Relaxed structures from a DFT study of interstitial H in amorphous In-Ga oxide (In:Ga = 3:1)

They can include metastable forms and reference structures, such as a clean host or a free molecule. Learned potentials proposed many of the starting structures, and made any amorphous part.

A periodic cell (Ga18HIn54O108, charge +1), relaxed in r2SCAN:
181
Lattice="13.2832 0 0 0 13.2832 0 0 0 13.2832" pbc="T T T"
O 6.904 4.752 0.046
O 8.02 12.399 0.048
O 13.081 0.158 0.085
In 0.717 2.813 0.144
In 10.871 2.067 0.187
O 5.093 2.284 0.235
O 3.975 4.781 0.292
O 13.065 5.098 0.281
O 10.51 11.53 0.318
O 5.703 7.528 0.37
O 13.152 10.689 0.398
In 12.238 7.194 0.847
H 0.476 10.259 1.027
O 5.174 12.662 0.964
Ga 9.389 12.74 1.238
In 9.52 5.397 1.34
Ga 11.352 10.11 1.343
In 3.774 1.098 1.425
O 3.05 8.822 1.463
Ga 8.364 8.878 1.462
O 2.137 12.98 1.452
O 12.287 2.824 1.621
In 6.594 3.405 1.621
O 7.466 1.516 1.651
O 6.811 9.805 1.685
O 10.524 0.779 1.767
In 2.966 11.057 1.869
O 1.742 3.179 2.078
O 8.688 7.184 2.087
In 5.127 8.507 2.108
In 0.133 12.596 2.102
In 3.236 4.731 2.357
O 11.299 5.951 2.43
O 12.199 8.674 2.364
O 9.727 9.713 2.388
In 13.045 4.667 2.521
O 1.424 5.899 2.5
In 6.416 11.677 2.468
O 8.123 4.525 2.659
O 1.168 10.802 2.745
O 4.941 3.571 2.829
O 11.794 11.426 2.777
O 4.018 6.63 2.939
O 4.615 10.582 2.936
O 8.561 12.341 2.889
In 2.139 7.764 3.053
O 3.346 1.131 3.432
In 11.612 1.863 3.439
O 0.009 0.642 3.744
In 7.94 1.024 3.699
In 10.67 7.849 3.658
In 7.569 6.22 3.758
O 6.241 7.915 3.853
O 6.108 13.165 3.894
In 10.057 11.249 3.993
In 1.632 2.299 4.064
In 13.132 10.016 4.074
O 9.739 2.114 4.171
O 12.918 3.443 4.295
O 0.677 8.131 4.407
O 3.568 8.65 4.527
Ga 4.449 0.227 4.568
Ga 4.633 7.059 4.688
O 8.824 7.753 4.805
Ga 4.445 10.265 4.836
O 7.086 2.545 4.899
In 5.144 3.512 4.912
O 2.989 3.904 4.883
O 5.731 5.575 4.922
O 11.268 9.582 4.89
O 6.305 10.426 4.933
Ga 7.385 8.894 5.217
O 11.411 6.712 5.284
O 3.717 11.97 5.254
In 8.986 3.449 5.522
O 8.756 10.399 5.492
O 8.293 5.352 5.563
O 0.464 11.239 5.713
O 10.994 12.329 5.687
O 8.25 0.228 5.902
O 4.591 1.578 5.86
In 13.079 13.254 5.897
O 1.498 1.434 6.006
In 13.269 7.16 6.075
O 11.779 1.668 6.255
O 3.59 6.706 6.323
In 7.29 11.71 6.281
In 12.429 3.67 6.443
O 0.619 5.219 6.51
In 9.749 6.627 6.561
O 6.532 7.969 6.643
In 2.633 4.898 6.741
In 10.499 10.257 6.72
O 4.302 9.797 6.75
In 10.078 0.591 6.947
In 6.705 1.59 6.883
Ga 3.068 1.694 6.935
O 10.495 4.47 6.886
In 6.558 5.821 6.897
O 5.947 3.75 6.998
Ga 3.125 8.365 7.045
O 1.31 8.625 7.066
Ga 0.679 10.371 7.307
O 5.852 12.827 7.269
O 8.776 2.369 7.426
In 3.923 11.831 7.359
O 10.167 8.399 7.67
O 3.152 3.243 7.935
O 7.441 10.505 8.04
O 13.113 12.812 8.041
O 12.561 6.915 8.113
O 9.918 11.739 8.146
O 3.264 0.383 8.186
O 8.336 6.009 8.185
O 12.298 10.068 8.171
In 5.846 9.186 8.328
O 2.059 11.109 8.265
O 12.972 3.752 8.572
In 9.193 4.098 8.623
O 5.439 5.793 8.745
Ga 11.641 8.351 8.762
O 6.157 1.697 8.897
O 3.766 8.359 8.854
Ga 0.151 5.542 8.953
In 5.473 3.611 9.093
O 2.071 5.45 9.073
O 10.789 0.838 9.195
O 4.795 11.123 9.227
In 1.521 13.145 9.174
Ga 8.524 11.18 9.319
In 11.65 11.997 9.253
In 5.794 13.052 9.511
In 2.121 3.37 9.847
O 6.893 8.188 9.838
O 7.887 12.842 9.815
In 12.161 2.327 9.912
O 7.384 4.259 9.884
Ga 7.202 6.306 9.858
O 0.902 1.672 10.03
In 3.872 6.557 9.959
In 2.991 10.22 9.985
O 10.291 3.546 10.327
In 9.121 1.039 10.534
O 11.463 8.394 10.536
O 4.096 3.489 10.671
O 12.947 5.641 10.738
O 9.399 10.607 10.804
O 2.392 12.268 10.795
O 1.41 9.346 10.955
O 8.617 6.273 11.14
O 12.392 11.563 11.108
O 5.658 6.364 11.252
O 5.325 0 11.514
O 4.276 9.42 11.573
O 6.609 10.601 11.746
In 8.197 4.127 11.796
O 2.96 6.842 11.78
In 9.825 7.92 11.75
In 6.222 8.522 11.814
In 12.825 9.469 11.793
O 7.905 2.014 11.856
In 11.463 4.752 11.921
O 10.51 0.56 12.041
O 12.337 2.781 12.03
O 1.858 3.911 11.954
In 1.192 5.914 12.185
Ga 8.339 10.871 12.282
In 4.815 11.462 12.326
Ga 3.706 3.218 12.479
Ga 11.682 12.498 12.519
In 1.753 12.875 12.616
In 2.575 8.75 12.667
O 8.394 9.007 12.874
In 6.604 0.78 13.024
O 2.538 1.662 12.981
Ga 5.393 5.824 12.997
O 10.614 6.356 12.98
O 0.615 7.827 13.038
O 11.236 8.916 13.131
O 2.887 11.03 13.086
O 9.811 3.844 13.201

A periodic cell (Ga18HIn54O108, charge +1), relaxed in HSE06:
181
Lattice="13.2832 0 0 0 13.2832 0 0 0 13.2832" pbc="T T T"
O 6.877 4.716 0.02
O 8.03 12.403 0.046
O 13.084 0.115 0.097
In 0.719 2.859 0.135
In 10.882 2.075 0.17
O 5.077 2.264 0.237
O 3.972 4.772 0.283
O 13.099 5.077 0.271
O 10.515 11.528 0.338
O 5.688 7.523 0.372
O 13.138 10.663 0.396
In 12.247 7.194 0.85
H 0.463 10.26 1.036
O 5.195 12.665 0.958
Ga 9.397 12.738 1.24
In 3.78 1.061 1.409
In 9.559 5.398 1.353
Ga 11.355 10.104 1.352
O 3.05 8.812 1.459
Ga 8.38 8.876 1.487
O 2.143 12.959 1.466
O 12.29 2.827 1.603
In 6.588 3.415 1.623
O 7.443 1.533 1.661
O 6.824 9.791 1.735
O 10.497 0.812 1.751
In 2.953 11.03 1.871
O 1.724 3.209 2.093
O 8.747 7.19 2.119
In 5.13 8.501 2.116
In 0.135 12.593 2.113
In 3.242 4.737 2.344
O 11.336 5.934 2.416
O 12.183 8.661 2.37
O 9.734 9.727 2.405
In 13.071 4.66 2.521
O 1.436 5.901 2.515
In 6.416 11.675 2.462
O 8.116 4.559 2.627
O 1.153 10.793 2.732
O 4.96 3.628 2.84
O 11.798 11.427 2.784
O 4.018 6.629 2.946
O 4.612 10.588 2.927
O 8.572 12.354 2.894
In 2.151 7.758 3.062
O 3.37 1.146 3.41
In 11.6 1.877 3.404
O 13.266 0.65 3.73
In 7.938 1.028 3.695
In 10.665 7.868 3.665
In 7.581 6.222 3.764
O 6.25 7.897 3.851
O 6.116 13.158 3.88
In 1.637 2.295 4.048
In 10.063 11.258 4.003
In 13.133 10.02 4.079
O 9.745 2.11 4.19
O 12.899 3.434 4.284
O 0.691 8.147 4.404
O 3.595 8.653 4.509
Ga 4.459 0.232 4.556
Ga 4.638 7.054 4.693
O 8.822 7.756 4.82
Ga 4.454 10.269 4.836
O 7.087 2.538 4.901
In 5.15 3.518 4.918
O 2.998 3.88 4.894
O 5.732 5.578 4.949
O 11.27 9.602 4.892
O 6.31 10.417 4.951
Ga 7.38 8.887 5.228
O 11.41 6.747 5.285
O 3.74 11.974 5.255
In 8.975 3.445 5.529
O 8.759 10.408 5.5
O 8.295 5.348 5.555
O 0.45 11.256 5.709
O 10.982 12.344 5.699
O 4.598 1.578 5.848
O 8.241 0.23 5.932
In 13.069 13.267 5.894
O 1.509 1.412 5.961
In 13.273 7.169 6.066
O 11.791 1.672 6.304
O 3.561 6.71 6.314
In 7.293 11.706 6.292
In 12.411 3.686 6.426
O 0.611 5.225 6.463
In 9.749 6.625 6.552
O 6.524 7.962 6.65
In 2.612 4.897 6.716
In 10.497 10.252 6.723
O 4.294 9.799 6.752
In 10.077 0.609 6.939
In 6.702 1.587 6.883
Ga 3.063 1.701 6.906
O 10.484 4.48 6.867
In 6.564 5.813 6.907
O 5.959 3.745 7.007
Ga 3.117 8.369 7.049
O 1.31 8.646 7.041
Ga 0.68 10.389 7.301
O 5.853 12.819 7.272
O 8.78 2.385 7.425
In 3.925 11.833 7.359
O 10.187 8.387 7.658
O 3.119 3.248 7.902
O 7.427 10.504 8.049
O 13.132 12.803 8.041
O 3.242 0.383 8.149
O 12.599 6.937 8.115
O 8.336 6.002 8.183
O 12.302 10.069 8.161
O 9.933 11.712 8.167
In 5.837 9.185 8.319
O 2.064 11.11 8.268
O 12.922 3.785 8.542
In 9.204 4.104 8.622
O 5.441 5.776 8.755
Ga 11.65 8.353 8.761
O 6.142 1.687 8.884
O 3.762 8.36 8.851
Ga 0.146 5.543 8.957
In 5.505 3.606 9.106
O 2.063 5.439 9.075
O 10.788 0.846 9.213
O 4.78 11.137 9.232
In 11.669 12.004 9.237
In 1.528 13.17 9.169
Ga 8.529 11.163 9.32
In 5.808 13.046 9.507
In 2.15 3.374 9.833
O 6.847 8.182 9.84
O 7.892 12.826 9.81
In 12.157 2.356 9.888
O 7.402 4.261 9.894
Ga 7.203 6.309 9.866
In 3.871 6.565 9.944
O 0.897 1.715 9.963
In 2.975 10.24 9.992
O 10.321 3.599 10.313
O 11.448 8.396 10.533
In 9.132 0.983 10.563
O 4.108 3.443 10.662
O 12.949 5.638 10.74
O 9.343 10.572 10.822
O 2.344 12.289 10.803
O 1.403 9.377 10.982
O 12.342 11.54 11.101
O 8.604 6.288 11.155
O 5.639 6.364 11.254
O 5.361 13.26 11.513
O 4.246 9.428 11.568
O 2.939 6.851 11.747
O 7.926 2.005 11.848
In 8.205 4.122 11.8
In 9.827 7.916 11.77
In 6.171 8.507 11.808
In 12.811 9.46 11.792
O 6.579 10.557 11.835
O 1.875 3.91 11.935
In 11.472 4.751 11.915
O 12.342 2.781 12.016
O 10.521 0.551 12.06
In 1.194 5.908 12.165
Ga 8.317 10.844 12.309
In 4.813 11.468 12.338
Ga 3.705 3.205 12.476
Ga 11.683 12.478 12.528
In 1.748 12.873 12.638
In 2.564 8.743 12.663
O 8.415 8.998 12.91
In 6.614 0.787 13.027
O 2.514 1.666 13.005
Ga 5.391 5.816 12.994
O 10.636 6.346 12.98
O 0.613 7.806 13.031
O 11.242 8.904 13.137
O 2.901 11.045 13.094
O 9.817 3.85 13.199

A periodic cell (Ga18HIn54O108, charge -1), relaxed in r2SCAN:
181
Lattice="13.2832 0 0 0 13.2832 0 0 0 13.2832" pbc="T T T"
O 6.94 4.725 0.034
O 13.14 0.405 0.057
In 0.749 2.697 0.128
In 10.963 2.047 0.176
O 5.077 2.312 0.276
O 4.008 4.793 0.281
O 13.174 5.125 0.344
O 12.879 11.072 0.308
O 10.263 11.478 0.252
O 5.771 7.523 0.382
In 12.35 7.3 0.878
O 5.189 12.696 0.96
Ga 9.32 12.812 1.208
Ga 11.333 10.198 1.319
In 3.651 1.176 1.448
In 9.565 5.412 1.352
O 3.049 8.8 1.411
O 2.141 12.96 1.396
Ga 8.334 8.883 1.456
O 12.337 2.855 1.649
In 6.629 3.403 1.632
O 10.536 0.779 1.749
O 7.476 1.516 1.675
H 0.793 7.265 1.733
O 6.773 9.812 1.659
In 2.862 10.976 1.829
O 2.003 2.89 1.952
In 0.121 12.565 2.031
O 8.67 7.181 2.07
In 5.073 8.508 2.097
In 3.299 4.621 2.328
O 12.128 8.784 2.389
O 9.674 9.711 2.406
O 11.309 5.998 2.451
In 6.369 11.684 2.459
In 13.012 4.717 2.552
O 8.151 4.53 2.662
O 11.716 11.496 2.757
O 4.994 3.534 2.876
O 4.014 6.572 2.859
O 4.563 10.613 2.903
O 1.179 10.953 2.905
O 8.524 12.355 2.861
In 2.044 7.561 2.986
O 1.558 5.429 3.148
In 11.614 1.838 3.431
O 3.341 1.07 3.479
In 10.63 7.892 3.645
O 0.008 0.623 3.716
In 7.932 1.012 3.717
In 7.556 6.216 3.748
O 6.222 7.891 3.83
In 13.119 9.984 4.043
In 10.022 11.255 3.97
O 6.127 13.12 3.953
In 1.625 2.269 4.058
O 9.736 2.116 4.156
O 12.911 3.399 4.309
O 0.691 8.122 4.444
O 3.561 8.604 4.382
Ga 4.457 0.188 4.589
Ga 4.581 7.024 4.63
O 8.796 7.747 4.802
Ga 4.384 10.224 4.793
O 7.099 2.537 4.916
O 5.699 5.568 4.928
O 11.245 9.596 4.887
O 6.252 10.391 4.926
In 5.161 3.482 4.962
O 3.026 3.702 5.089
Ga 7.351 8.882 5.2
O 11.383 6.726 5.269
O 3.701 11.934 5.253
In 8.99 3.444 5.522
O 8.72 10.396 5.47
O 8.277 5.347 5.56
O 0.41 11.195 5.732
O 10.958 12.328 5.669
O 8.233 0.215 5.914
O 4.633 1.527 5.891
In 13.058 13.218 5.867
O 1.469 1.403 6.012
In 13.247 7.144 6.073
O 11.75 1.636 6.256
O 3.544 6.701 6.296
In 7.25 11.695 6.251
In 12.421 3.624 6.439
O 0.59 5.212 6.601
In 9.74 6.628 6.558
O 6.538 7.962 6.651
O 4.246 9.748 6.711
In 10.48 10.27 6.703
In 2.619 4.887 6.783
In 6.709 1.565 6.904
Ga 3.062 1.719 6.897
O 10.487 4.458 6.871
In 6.556 5.826 6.896
In 10.058 0.569 6.967
O 5.98 3.751 7.012
Ga 3.095 8.33 7.093
O 1.284 8.585 7.128
Ga 0.656 10.34 7.319
In 3.896 11.808 7.335
O 5.839 12.799 7.277
O 8.768 2.366 7.424
O 10.132 8.412 7.661
O 3.162 3.222 7.979
O 7.43 10.484 8.021
O 13.058 12.825 8.023
O 3.235 0.373 8.14
O 12.491 6.903 8.109
O 9.882 11.762 8.111
O 8.343 5.999 8.191
O 12.262 10.067 8.166
O 2.043 11.104 8.249
In 5.838 9.165 8.324
O 12.907 3.724 8.559
In 9.198 4.079 8.628
O 5.432 5.794 8.737
Ga 11.604 8.359 8.763
O 6.096 1.696 8.894
Ga 0.126 5.513 8.892
O 3.788 8.345 8.87
In 5.476 3.622 9.094
O 2.055 5.439 9.075
In 1.48 13.154 9.126
O 10.742 0.848 9.231
O 4.804 11.1 9.187
Ga 8.485 11.197 9.3
In 11.597 12.007 9.252
In 5.743 13.052 9.507
O 7.846 12.871 9.737
O 6.918 8.186 9.839
In 12.13 2.322 9.93
In 2.125 3.358 9.87
O 7.389 4.268 9.9
Ga 7.236 6.306 9.883
O 0.88 1.68 10.011
In 3.898 6.547 9.98
In 3.02 10.289 10.003
O 10.285 3.607 10.358
O 11.447 8.457 10.536
In 9.129 0.891 10.659
O 4.112 3.55 10.678
O 12.948 5.606 10.697
O 2.396 12.312 10.738
O 9.446 10.752 10.77
O 1.427 9.437 10.914
O 12.433 11.633 11.042
O 8.658 6.271 11.167
O 5.694 6.37 11.256
O 5.296 13.266 11.507
O 4.33 9.428 11.58
In 8.266 4.099 11.79
O 2.969 6.843 11.779
In 9.886 7.9 11.8
In 6.284 8.551 11.83
In 12.829 9.582 11.784
O 6.706 10.625 11.778
O 7.917 2.002 11.873
In 11.496 4.775 11.947
O 12.356 2.831 12.015
O 1.864 3.904 11.965
O 10.606 0.494 12.086
In 1.184 5.915 12.131
Ga 8.475 10.926 12.334
In 4.891 11.444 12.398
Ga 3.717 3.224 12.471
In 2.557 8.769 12.624
Ga 11.797 12.387 12.629
In 1.766 12.879 12.573
O 2.601 1.622 12.841
O 0.543 7.878 12.768
O 8.436 9.012 12.865
In 6.539 0.813 13.035
Ga 5.447 5.827 13.002
O 10.702 6.373 13.028
O 2.901 11.033 13.035
O 11.268 8.951 13.144
O 9.862 3.838 13.23
O 7.981 12.524 13.257

A periodic cell (Ga18HIn54O108, charge -1), relaxed in HSE06:
181
Lattice="13.2832 0 0 0 13.2832 0 0 0 13.2832" pbc="T T T"
O 6.91 4.695 0.018
O 13.101 0.348 0.068
In 0.757 2.817 0.124
In 10.993 2.038 0.162
O 5.05 2.29 0.279
O 4.003 4.784 0.275
O 13.259 5.044 0.34
O 12.863 11.026 0.298
O 10.258 11.469 0.269
O 5.743 7.523 0.385
In 12.359 7.307 0.89
O 5.192 12.699 0.954
Ga 9.33 12.808 1.212
Ga 11.334 10.191 1.327
In 3.628 1.17 1.437
In 9.609 5.405 1.358
O 3.043 8.8 1.407
O 2.13 12.958 1.402
Ga 8.345 8.875 1.481
O 12.336 2.86 1.642
In 6.625 3.411 1.637
O 10.503 0.815 1.742
O 7.449 1.531 1.686
H 0.793 7.227 1.731
O 6.785 9.793 1.719
In 2.85 10.971 1.83
O 2.002 2.908 1.97
In 0.107 12.561 2.03
O 8.723 7.176 2.089
In 5.067 8.508 2.111
In 3.306 4.626 2.322
O 11.351 5.985 2.435
O 12.125 8.779 2.404
O 9.681 9.712 2.428
In 6.367 11.686 2.44
O 8.152 4.556 2.632
In 13.039 4.712 2.558
O 11.707 11.503 2.753
O 5.013 3.587 2.888
O 4.006 6.577 2.863
O 4.557 10.624 2.894
O 1.162 10.953 2.889
O 8.536 12.366 2.869
In 2.045 7.554 2.986
O 1.574 5.427 3.152
In 11.602 1.851 3.403
O 3.359 1.077 3.464
O 13.262 0.628 3.704
In 7.932 1.014 3.711
In 7.572 6.217 3.748
In 10.63 7.917 3.656
O 6.232 7.869 3.829
O 6.136 13.113 3.933
In 1.626 2.257 4.044
In 13.127 9.987 4.047
In 10.027 11.261 3.979
O 9.742 2.107 4.183
O 12.898 3.392 4.3
O 0.708 8.132 4.441
O 3.593 8.611 4.368
Ga 4.47 0.189 4.574
Ga 4.585 7.02 4.632
O 8.797 7.75 4.81
Ga 4.4 10.23 4.793
O 7.101 2.529 4.915
O 11.254 9.62 4.89
O 6.263 10.383 4.946
In 5.168 3.488 4.969
O 5.697 5.57 4.953
O 3.034 3.674 5.103
Ga 7.348 8.873 5.21
O 11.386 6.762 5.271
O 3.729 11.939 5.257
In 8.975 3.442 5.528
O 8.729 10.402 5.483
O 8.277 5.347 5.552
O 0.402 11.212 5.727
O 10.95 12.339 5.683
O 8.226 0.213 5.942
O 4.648 1.525 5.876
In 13.052 13.231 5.86
O 1.48 1.383 5.971
In 13.255 7.155 6.068
O 11.763 1.64 6.301
O 3.522 6.704 6.287
In 7.258 11.686 6.266
In 12.4 3.64 6.421
In 9.739 6.629 6.547
O 0.583 5.217 6.558
O 6.537 7.958 6.663
O 4.247 9.755 6.715
In 10.484 10.267 6.706
O 10.473 4.471 6.85
In 2.6 4.889 6.758
In 6.709 1.559 6.899
Ga 3.063 1.733 6.86
In 6.561 5.823 6.905
In 10.059 0.584 6.955
O 5.998 3.747 7.019
Ga 3.096 8.337 7.09
O 1.29 8.61 7.1
Ga 0.663 10.36 7.313
In 3.904 11.814 7.338
O 5.847 12.79 7.285
O 8.776 2.379 7.422
O 10.157 8.401 7.65
O 3.144 3.231 7.944
O 7.418 10.488 8.04
O 13.088 12.821 8.017
O 3.224 0.38 8.098
O 12.535 6.928 8.113
O 9.901 11.74 8.135
O 8.344 5.995 8.19
O 12.271 10.069 8.155
In 5.831 9.167 8.322
O 2.051 11.109 8.252
O 12.854 3.759 8.528
In 9.205 4.087 8.623
O 5.436 5.776 8.748
Ga 11.616 8.364 8.766
O 6.105 1.685 8.88
Ga 0.124 5.515 8.897
O 3.792 8.345 8.859
In 5.514 3.614 9.102
O 2.049 5.431 9.062
In 1.499 13.187 9.112
O 10.751 0.852 9.247
O 4.785 11.119 9.2
In 11.629 12.023 9.226
Ga 8.5 11.181 9.309
In 5.773 13.047 9.507
In 2.165 3.365 9.846
O 7.864 12.853 9.759
O 0.884 1.727 9.936
In 12.137 2.343 9.897
O 7.409 4.273 9.911
Ga 7.242 6.31 9.896
O 6.875 8.181 9.85
In 3.905 6.563 9.966
In 2.997 10.319 10.017
O 10.305 3.632 10.336
O 11.434 8.45 10.539
In 9.14 0.868 10.677
O 4.138 3.485 10.663
O 12.946 5.598 10.7
O 9.377 10.683 10.8
O 2.335 12.337 10.751
O 1.419 9.466 10.946
O 12.363 11.595 11.037
O 8.656 6.276 11.184
O 5.68 6.369 11.261
O 5.322 13.252 11.501
O 4.295 9.441 11.574
O 2.95 6.857 11.742
In 8.26 4.088 11.802
In 9.887 7.895 11.823
In 6.234 8.544 11.833
In 12.812 9.569 11.793
O 7.918 1.992 11.862
O 1.897 3.924 11.915
In 11.487 4.759 11.916
O 6.662 10.59 11.878
O 12.365 2.824 11.996
O 10.587 0.479 12.109
In 1.184 5.917 12.11
Ga 8.439 10.9 12.364
In 4.868 11.46 12.408
Ga 3.72 3.214 12.46
In 2.546 8.767 12.622
Ga 11.778 12.355 12.632
In 1.736 12.898 12.592
O 0.536 7.857 12.766
O 2.549 1.649 12.86
O 8.441 8.994 12.898
In 6.54 0.812 13.042
Ga 5.439 5.823 13.003
O 10.746 6.349 13.022
O 2.898 11.056 13.045
O 9.871 3.833 13.22
O 11.263 8.926 13.162
O 7.977 12.518 13.277

A periodic cell (Ga18HIn54O108, charge +1), relaxed in r2SCAN:
181
Lattice="13.2832 0 0 0 13.2832 0 0 0 13.2832" pbc="T T T"
In 10.934 2.051 0.146
In 0.737 2.651 0.101
O 6.973 4.745 0.055
O 7.898 12.426 0.116
O 5.088 2.291 0.253
O 4.026 4.779 0.294
O 12.997 5.212 0.298
O 12.88 11.071 0.334
O 10.276 11.493 0.277
O 5.747 7.52 0.404
In 12.188 7.256 0.816
O 5.039 12.636 0.989
Ga 9.323 12.821 1.231
In 9.469 5.429 1.305
Ga 11.319 10.175 1.314
In 3.654 1.209 1.458
O 3.094 8.832 1.468
Ga 8.354 8.88 1.508
O 2.051 12.964 1.469
O 12.352 2.835 1.601
In 6.625 3.386 1.626
O 10.628 0.729 1.729
O 7.492 1.487 1.656
O 6.808 9.817 1.736
H 0.732 10.225 1.737
In 3.069 11.156 1.816
O 1.972 2.964 1.969
In 0.009 12.666 1.964
O 8.681 7.193 2.144
In 5.134 8.509 2.132
In 3.276 4.678 2.349
O 12.188 8.73 2.341
O 11.25 5.997 2.42
O 9.73 9.71 2.424
In 6.409 11.721 2.415
In 12.968 4.721 2.481
O 1.455 5.79 2.515
O 1.154 10.59 2.541
O 8.124 4.526 2.666
O 4.968 3.504 2.838
O 11.812 11.434 2.822
O 4.027 6.588 2.938
O 8.576 12.367 2.906
In 2.158 7.709 3.012
O 4.616 10.607 2.972
In 11.627 1.885 3.433
O 3.324 1.033 3.47
In 10.637 7.861 3.644
O 0.008 0.628 3.693
In 7.934 1.016 3.729
In 7.566 6.209 3.782
O 6.236 7.899 3.874
O 6.125 13.14 3.913
In 1.645 2.283 4.033
In 10.046 11.257 4.01
O 9.739 2.129 4.125
In 13.087 9.987 4.061
O 12.951 3.455 4.24
O 0.677 8.111 4.343
O 3.577 8.629 4.497
Ga 4.469 0.19 4.59
Ga 4.626 7.037 4.692
O 8.816 7.753 4.844
O 7.1 2.542 4.919
In 5.155 3.49 4.924
O 3.004 3.873 4.871
O 5.726 5.554 4.937
O 11.247 9.573 4.905
Ga 4.446 10.24 4.859
O 6.296 10.402 4.996
Ga 7.37 8.879 5.246
O 11.41 6.724 5.268
O 3.721 11.944 5.285
In 9.01 3.452 5.507
O 8.757 10.402 5.508
O 8.295 5.343 5.575
O 0.509 11.233 5.623
O 11.004 12.325 5.721
In 13.082 13.253 5.842
O 8.261 0.222 5.92
O 4.606 1.558 5.869
O 1.486 1.438 5.983
In 13.279 7.151 6.041
O 11.777 1.688 6.183
O 3.584 6.689 6.325
In 7.302 11.699 6.312
In 12.448 3.679 6.423
O 0.634 5.21 6.445
In 9.759 6.628 6.569
In 2.634 4.875 6.732
O 6.52 7.946 6.667
In 10.485 10.236 6.742
O 4.286 9.768 6.769
In 10.094 0.613 6.944
In 6.72 1.589 6.902
Ga 3.059 1.686 6.915
O 10.511 4.472 6.871
In 6.559 5.805 6.913
O 5.946 3.731 7.019
O 1.312 8.624 7.009
Ga 3.119 8.336 7.071
Ga 0.698 10.377 7.243
O 5.869 12.823 7.298
O 8.793 2.379 7.411
In 3.935 11.818 7.38
O 10.191 8.382 7.703
O 3.138 3.226 7.93
O 13.134 12.827 7.971
O 12.6 6.918 8.098
O 12.325 10.074 8.114
O 7.435 10.487 8.068
O 3.258 0.378 8.168
O 8.339 6.004 8.185
O 2.055 11.098 8.243
O 9.907 11.692 8.193
In 5.835 9.168 8.341
O 12.969 3.777 8.561
In 9.198 4.099 8.617
O 5.444 5.781 8.764
Ga 11.696 8.361 8.762
O 6.216 1.68 8.932
O 3.745 8.336 8.877
Ga 0.159 5.556 8.979
In 5.492 3.592 9.112
O 2.074 5.44 9.075
O 10.788 0.859 9.174
O 4.798 11.107 9.243
In 11.678 12.026 9.193
In 1.515 13.153 9.151
Ga 8.537 11.083 9.375
In 5.848 13.021 9.521
In 12.152 2.364 9.911
In 2.116 3.374 9.856
O 7.392 4.257 9.893
Ga 7.206 6.308 9.87
O 6.884 8.189 9.855
O 7.922 12.748 9.915
O 0.89 1.682 10.013
In 3.879 6.535 9.989
In 2.979 10.214 9.982
O 10.287 3.585 10.333
O 11.53 8.409 10.537
In 9.153 0.968 10.581
O 4.09 3.516 10.668
O 12.968 5.657 10.76
O 2.371 12.25 10.759
O 9.346 10.41 10.856
O 1.411 9.35 10.97
O 12.382 11.592 11.036
O 8.631 6.298 11.122
O 5.669 6.364 11.275
O 5.311 13.281 11.503
O 4.289 9.418 11.579
In 9.812 8.012 11.686
In 8.251 4.112 11.779
O 2.944 6.837 11.795
In 6.248 8.528 11.844
In 12.842 9.554 11.817
O 6.641 10.6 11.827
O 7.936 1.995 11.867
In 11.452 4.812 11.936
O 12.341 2.85 12.001
O 1.857 3.899 12.009
O 10.558 0.485 12.068
In 1.186 5.921 12.241
In 4.821 11.454 12.308
Ga 8.392 10.87 12.389
Ga 3.715 3.227 12.475
Ga 11.746 12.378 12.593
In 1.745 12.859 12.584
In 2.587 8.753 12.678
O 2.591 1.589 12.877
O 8.391 8.982 12.938
In 6.559 0.801 13.012
Ga 5.452 5.819 13.021
O 10.552 6.418 12.965
O 0.632 7.891 13.095
O 11.247 8.972 13.108
O 2.863 11.034 13.059
O 9.849 3.841 13.214
O 13.121 0.395 13.28
